Relaxed structures: Mg4RhCu

Shear strain was applied to Mg4RhCu between [110] and [001]. The strain is the decrease of the right angle between them, in hundredths of a radian. Only the atoms relaxed in the strained cells.

Mg4RhCu (I422), relaxed in HSE06:
{"group": "I422", "cell": {"a": 6.317, "c": 5.462}, "sites": [["Cu", "2b", 0, 0, 0.5], ["Mg", "8j", 0.1777, 0.3223, 0.75], ["Rh", "2a", 0, 0, 0]]}

Mg4RhCu (I422), +2.25% shear strain between [110] and [001], relaxed in r2SCAN:
{"group": "C2", "cell": {"a": 5.398, "b": 8.929, "c": 5.165, "beta": 120.21}, "sites": [["Cu", "2a", 0, 0.4995, 0], ["Mg", "2b", 0, 0.5744, 0.5], ["Mg", "2b", 0, 0.9257, 0.5], ["Mg", "4c", 0.1784, 0.25, 0.8514], ["Rh", "2a", 0, 0.0004, 0]]}

Mg4RhCu (I422), +2.25% shear strain between [110] and [001], relaxed in PBEsol:
{"group": "C2", "cell": {"a": 5.362, "b": 8.932, "c": 5.157, "beta": 120.02}, "sites": [["Cu", "2a", 0, 0.4996, 0], ["Mg", "2b", 0, 0.5742, 0.5], ["Mg", "2b", 0, 0.9258, 0.5], ["Mg", "4c", 0.1785, 0.25, 0.8517], ["Rh", "2a", 0, 0.0004, 0]]}

Mg4RhCu (I422), +2.25% shear strain between [110] and [001], relaxed in HSE06:
{"group": "C2", "cell": {"a": 5.462, "b": 8.934, "c": 5.183, "beta": 120.5}, "sites": [["Cu", "2a", 0, 0.4994, 0], ["Mg", "2b", 0, 0.5725, 0.5], ["Mg", "2b", 0, 0.9279, 0.5], ["Mg", "4c", 0.1804, 0.2499, 0.8555], ["Rh", "2a", 0, 0.0003, 0]]}

Mg4RhCu (I422), +4.5% shear strain between [110] and [001], relaxed in r2SCAN:
{"group": "C2", "cell": {"a": 5.399, "b": 8.929, "c": 5.113, "beta": 119.25}, "sites": [["Cu", "2a", 0, 0.4991, 0], ["Mg", "2b", 0, 0.5745, 0.5], ["Mg", "2b", 0, 0.9257, 0.5], ["Mg", "4c", 0.181, 0.25, 0.8514], ["Rh", "2a", 0, 0.0007, 0]]}

Mg4RhCu (I422), +4.5% shear strain between [110] and [001], relaxed in PBEsol:
{"group": "C2", "cell": {"a": 5.363, "b": 8.932, "c": 5.106, "beta": 119.07}, "sites": [["Cu", "2a", 0, 0.4991, 0], ["Mg", "2b", 0, 0.5743, 0.5], ["Mg", "2b", 0, 0.9257, 0.5], ["Mg", "4c", 0.1812, 0.25, 0.8517], ["Rh", "2a", 0, 0.0008, 0]]}

Mg4RhCu (I422), +4.5% shear strain between [110] and [001], relaxed in HSE06:
{"group": "C2", "cell": {"a": 5.463, "b": 8.934, "c": 5.131, "beta": 119.55}, "sites": [["Cu", "2a", 0, 0.4988, 0], ["Mg", "2b", 0, 0.5729, 0.5], ["Mg", "2b", 0, 0.928, 0.5], ["Mg", "4c", 0.1831, 0.2498, 0.8556], ["Rh", "2a", 0, 0.0006, 0]]}

Mg4RhCu (I422), +6.75% shear strain between [110] and [001], relaxed in r2SCAN:
{"group": "C2", "cell": {"a": 5.401, "b": 8.929, "c": 5.062, "beta": 118.29}, "sites": [["Cu", "2a", 0, 0.4986, 0], ["Mg", "2b", 0, 0.5747, 0.5], ["Mg", "2b", 0, 0.9256, 0.5], ["Mg", "4c", 0.1837, 0.25, 0.8515], ["Rh", "2a", 0, 0.0012, 0]]}

Mg4RhCu (I422), +6.75% shear strain between [110] and [001], relaxed in PBEsol:
{"group": "C2", "cell": {"a": 5.364, "b": 8.932, "c": 5.054, "beta": 118.1}, "sites": [["Cu", "2a", 0, 0.4987, 0], ["Mg", "2b", 0, 0.5744, 0.5], ["Mg", "2b", 0, 0.9255, 0.5], ["Mg", "4c", 0.1838, 0.2501, 0.8518], ["Rh", "2a", 0, 0.0013, 0]]}

Mg4RhCu (I422), +6.75% shear strain between [110] and [001], relaxed in HSE06:
{"group": "C2", "cell": {"a": 5.465, "b": 8.934, "c": 5.079, "beta": 118.6}, "sites": [["Cu", "2a", 0, 0.4982, 0], ["Mg", "2b", 0, 0.5733, 0.5], ["Mg", "2b", 0, 0.9281, 0.5], ["Mg", "4c", 0.1858, 0.2498, 0.8557], ["Rh", "2a", 0, 0.0009, 0]]}
